Relaxed structures: I4/mmm Ba2SnO4(001) on Pnnm RuSb2(101)

5 cells of Ba2SnO4(001) on 2 of RuSb2(101), with [120] along [1-1-1]; the film is strained by +3.3% and +2.2% in the plane and −1.6% along its normal. The learned potential PET-MAD placed the film on the substrate, for up to three pairs of terminations. DFT then relaxed up to 6 Å on each side of the interface, with the rest of the substrate held and the rest of the film rigid, and the same atoms of each slab alone.

The interface (30 Ba, 60 O, 32 Ru, 64 Sb and 15 Sn atoms), relaxed in r2SCAN+rVV10:
201
Lattice="6.6964 6.7652 0 -6.6964 6.7652 0 0 0 53.76" pbc="T T F"
Sb 2.377 2.922 6.689
Sb -5.718 6.298 6.696
Sb 0.979 6.298 6.696
Sb 2.377 9.687 6.689
Ru 0.081 3.941 7.247
Ru 0.081 10.707 7.247
Ru -3.424 7.328 7.251
Ru 3.272 7.328 7.251
Sb -0.964 1.546 7.466
Sb -2.373 4.936 7.459
Sb 4.323 4.936 7.459
Sb -0.964 8.311 7.466
Sb 0.96 4.754 9.486
Sb -4.303 8.145 9.488
Sb 2.394 8.145 9.488
Sb 0.96 11.519 9.486
Ru -0.013 2.309 9.981
Ru -3.334 5.695 9.981
Ru 3.362 5.695 9.981
Ru -0.013 9.074 9.981
Sb -2.395 3.307 10.44
Sb -0.946 6.682 10.44
Sb 5.75 6.682 10.44
Sb -2.395 10.072 10.44
Sb 0.948 3.236 12.257
Sb -4.296 6.618 12.257
Sb 2.4 6.618 12.257
Sb 0.948 10.001 12.257
Ru 0 0.809 12.77
Ru -3.348 4.191 12.77
Ru 3.348 4.191 12.77
Ru 0 7.574 12.77
Sb -0.948 5.147 13.283
Sb -2.4 8.53 13.283
Sb 4.296 8.53 13.283
Sb -0.948 11.912 13.283
Sb 0.948 1.721 15.077
Sb -4.296 5.103 15.077
Sb 2.4 5.103 15.077
Sb 0.948 8.486 15.077
Ru 0 6.059 15.59
Ru -3.348 9.442 15.59
Ru 3.348 9.442 15.59
Ru 0 12.824 15.59
Sb -0.948 3.632 16.104
Sb -2.4 7.015 16.104
Sb 4.296 7.015 16.104
Sb -0.948 10.398 16.104
Sb 2.4 3.589 17.897
Sb -5.748 6.971 17.897
Sb 0.948 6.971 17.897
Sb 2.4 10.354 17.897
Ru 0 4.544 18.41
Ru -3.348 7.927 18.41
Ru 3.348 7.927 18.41
Ru 0 11.31 18.41
Sb -0.948 2.118 18.924
Sb -2.4 5.5 18.924
Sb 4.296 5.5 18.924
Sb -0.948 8.883 18.924
Sb 0.948 5.456 20.717
Sb -4.296 8.839 20.717
Sb 2.4 8.839 20.717
Sb 0.948 12.222 20.717
Ru 0 3.03 21.23
Ru -3.348 6.412 21.23
Ru 3.348 6.412 21.23
Ru 0 9.795 21.23
Sb -2.4 3.985 21.744
Sb -0.948 7.368 21.744
Sb 5.748 7.368 21.744
Sb -2.4 10.751 21.744
Sb 0.942 3.932 23.545
Sb -4.298 7.317 23.55
Sb 2.368 7.291 23.541
Sb 0.976 10.674 23.558
Ru 0.024 1.527 24.014
Ru 3.334 4.91 24.031
Ru -3.369 4.934 24.057
Ru 0.003 8.317 24.087
Sb -2.397 2.469 24.424
Sb -0.988 5.896 24.526
Sb -0.943 12.572 24.505
Sb -2.383 9.249 24.605
Sb 1.051 2.207 26.441
Sb -4.331 5.647 26.492
Sb 2.333 5.609 26.493
Sb 0.968 9.029 26.54
Ru 3.403 10.041 26.679
Ru -0.064 13.403 26.724
Ru -0.065 6.638 26.792
Ru -3.28 10.006 26.852
Sb 4.32 7.631 26.981
Sb -0.919 4.191 27.073
Sb -2.364 7.629 27.663
Sb -1.084 11.18 27.693
O -2.581 7.389 29.805
O -1.138 11.539 29.81
Ba 2.547 3.573 30.013
Ba -5.275 6.168 30.032
O 0.018 2.216 30.106
O 1.425 6.175 30.11
Ba 0.298 8.736 30.065
O 2.835 10.137 30.113
Ba 4.115 7.644 30.25
Ba -1.284 4.768 30.268
O -1.911 9.532 31.847
O -4.558 8.198 31.914
O -3.266 5.547 32.019
O 3.49 5.454 31.978
O 6.122 6.777 31.972
O -0.612 6.866 32.047
Sn -2.588 7.552 31.977
O 0.737 10.896 31.972
Sn -1.24 11.528 31.961
Sn 0.105 2.099 32.077
Sn 1.44 6.158 32.09
Sn 2.756 10.239 32.094
O -1.92 2.777 32.236
O 0.753 4.142 32.164
O 2.108 8.192 32.155
Ba 2.813 3.429 33.904
Ba -1.271 4.864 33.943
Ba -5.268 6.167 33.901
Ba 4.137 7.447 33.936
Ba 0.057 8.898 33.914
O -2.593 7.608 34.044
O -1.266 11.492 34.032
O 0.181 1.962 34.09
O 1.467 6.158 34.107
O 2.695 10.351 34.108
O 2.773 3.454 36.514
O -1.244 4.807 36.514
O -5.262 6.16 36.514
O 4.113 7.513 36.514
O 0.095 8.866 36.514
Ba 0.095 2.102 36.663
Ba 1.434 6.162 36.663
Ba -2.584 7.515 36.663
Ba 2.773 10.221 36.663
Ba -1.245 11.574 36.663
O -1.912 2.778 38.559
Sn 2.773 3.455 38.559
O 0.764 4.13 38.56
Sn -1.244 4.808 38.559
O -3.254 5.484 38.56
O 3.445 5.484 38.559
Sn -5.262 6.161 38.559
O -0.573 6.837 38.559
O 6.121 6.837 38.56
Sn 4.113 7.514 38.559
O -4.591 8.19 38.559
O 2.103 8.19 38.56
Sn 0.095 8.867 38.559
O -1.915 9.543 38.56
O 0.766 10.896 38.559
Ba 0.095 2.103 40.455
Ba 1.434 6.162 40.455
Ba -2.584 7.515 40.455
Ba 2.773 10.221 40.455
Ba -1.244 11.574 40.455
O 2.774 3.454 40.605
O -1.244 4.808 40.605
O -5.262 6.161 40.605
O 4.113 7.514 40.605
O 0.095 8.867 40.605
O 0.095 2.108 43.034
O 1.434 6.167 43.034
O -2.584 7.52 43.034
O 2.773 10.226 43.034
O -1.244 11.579 43.034
Ba 2.768 3.455 43.186
Ba -1.25 4.808 43.186
Ba -5.268 6.161 43.186
Ba 4.107 7.514 43.186
Ba 0.09 8.867 43.186
Sn 0.096 2.104 45.079
O -1.915 2.778 45.076
O 0.762 4.135 45.078
O -3.256 5.488 45.078
O 3.442 5.484 45.076
Sn 1.435 6.164 45.079
O -0.576 6.837 45.076
O 6.119 6.841 45.078
Sn -2.583 7.517 45.079
O -4.594 8.19 45.076
O 2.102 8.194 45.078
O -1.916 9.547 45.078
Sn 2.774 10.223 45.079
O 0.763 10.896 45.076
Sn -1.244 11.576 45.079
Ba 2.773 3.458 46.963
Ba -1.245 4.811 46.963
Ba -5.262 6.164 46.963
Ba 4.113 7.517 46.963
Ba 0.095 8.87 46.963
O 0.094 2.105 47.095
O 1.433 6.164 47.095
O -2.585 7.517 47.095
O 2.772 10.223 47.095
O -1.246 11.576 47.095

The strained slab of I4/mmm Ba2SnO4(001) alone (30 Ba, 60 O and 15 Sn atoms), relaxed in r2SCAN+rVV10:
105
Lattice="6.6964 6.7652 0 -6.6964 6.7652 0 0 0 30.24" pbc="T T F"
O 0.082 2.131 6.578
O 1.433 6.173 6.577
O -2.603 7.536 6.576
O 2.764 10.248 6.575
O -1.265 11.594 6.577
Ba 2.746 3.493 6.727
Ba -1.27 4.831 6.727
Ba -5.28 6.195 6.728
Ba 4.086 7.54 6.728
Ba 0.065 8.903 6.728
Sn 0.076 2.128 8.591
O -1.932 2.804 8.599
O 0.746 4.158 8.6
O -3.272 5.511 8.597
O 3.426 5.511 8.606
Sn 1.415 6.188 8.59
O -0.592 6.864 8.59
O 6.103 6.864 8.592
Sn -2.602 7.541 8.589
O -4.611 8.216 8.6
O 2.084 8.217 8.59
O -1.932 9.569 8.595
Sn 2.755 10.247 8.589
O 0.747 10.922 8.593
Sn -1.263 11.6 8.591
Ba 2.756 3.48 10.492
Ba -1.262 4.837 10.492
Ba -5.282 6.186 10.492
Ba 4.095 7.543 10.493
Ba 0.077 8.893 10.492
O 0.077 2.125 10.635
O 1.413 6.191 10.634
O -2.596 7.539 10.633
O 2.754 10.243 10.633
O -1.256 11.598 10.634
O 2.758 3.48 13.075
O -1.26 4.833 13.075
O -5.278 6.186 13.075
O 4.097 7.539 13.075
O 0.079 8.892 13.075
Ba 0.079 2.128 13.223
Ba 1.418 6.187 13.223
Ba -2.6 7.54 13.223
Ba 2.757 10.246 13.223
Ba -1.26 11.599 13.223
O -1.928 2.803 15.12
Sn 2.758 3.48 15.12
O 0.748 4.156 15.121
Sn -1.26 4.833 15.12
O -3.27 5.509 15.121
O 3.429 5.51 15.12
Sn -5.278 6.186 15.12
O -0.589 6.862 15.12
O 6.105 6.862 15.121
Sn 4.097 7.539 15.12
O -4.606 8.216 15.12
O 2.088 8.215 15.121
Sn 0.079 8.892 15.12
O -1.93 9.568 15.121
O 0.751 10.922 15.12
Ba 0.079 2.128 17.015
Ba 1.418 6.188 17.015
Ba -2.599 7.54 17.015
Ba 2.758 10.247 17.015
Ba -1.26 11.6 17.015
O 2.758 3.48 17.165
O -1.26 4.833 17.165
O -5.278 6.186 17.165
O 4.097 7.539 17.165
O 0.079 8.892 17.165
O 0.079 2.134 19.595
O 1.418 6.193 19.595
O -2.599 7.546 19.595
O 2.758 10.252 19.595
O -1.26 11.605 19.595
Ba 2.752 3.481 19.746
Ba -1.266 4.833 19.746
Ba -5.283 6.187 19.746
Ba 4.092 7.54 19.746
Ba 0.074 8.893 19.746
Sn 0.08 2.13 21.64
O -1.931 2.803 21.636
O 0.746 4.16 21.638
O -3.271 5.513 21.638
O 3.426 5.509 21.636
Sn 1.419 6.189 21.64
O -0.592 6.862 21.636
O 6.104 6.866 21.638
Sn -2.599 7.542 21.64
O -4.61 8.215 21.636
O 2.086 8.219 21.638
O -1.932 9.572 21.638
Sn 2.758 10.248 21.64
O 0.747 10.921 21.636
Sn -1.259 11.601 21.64
Ba 2.758 3.483 23.523
Ba -1.26 4.836 23.523
Ba -5.278 6.189 23.523
Ba 4.097 7.542 23.523
Ba 0.079 8.895 23.523
O 0.078 2.13 23.656
O 1.417 6.189 23.656
O -2.601 7.542 23.656
O 2.757 10.248 23.656
O -1.261 11.601 23.656
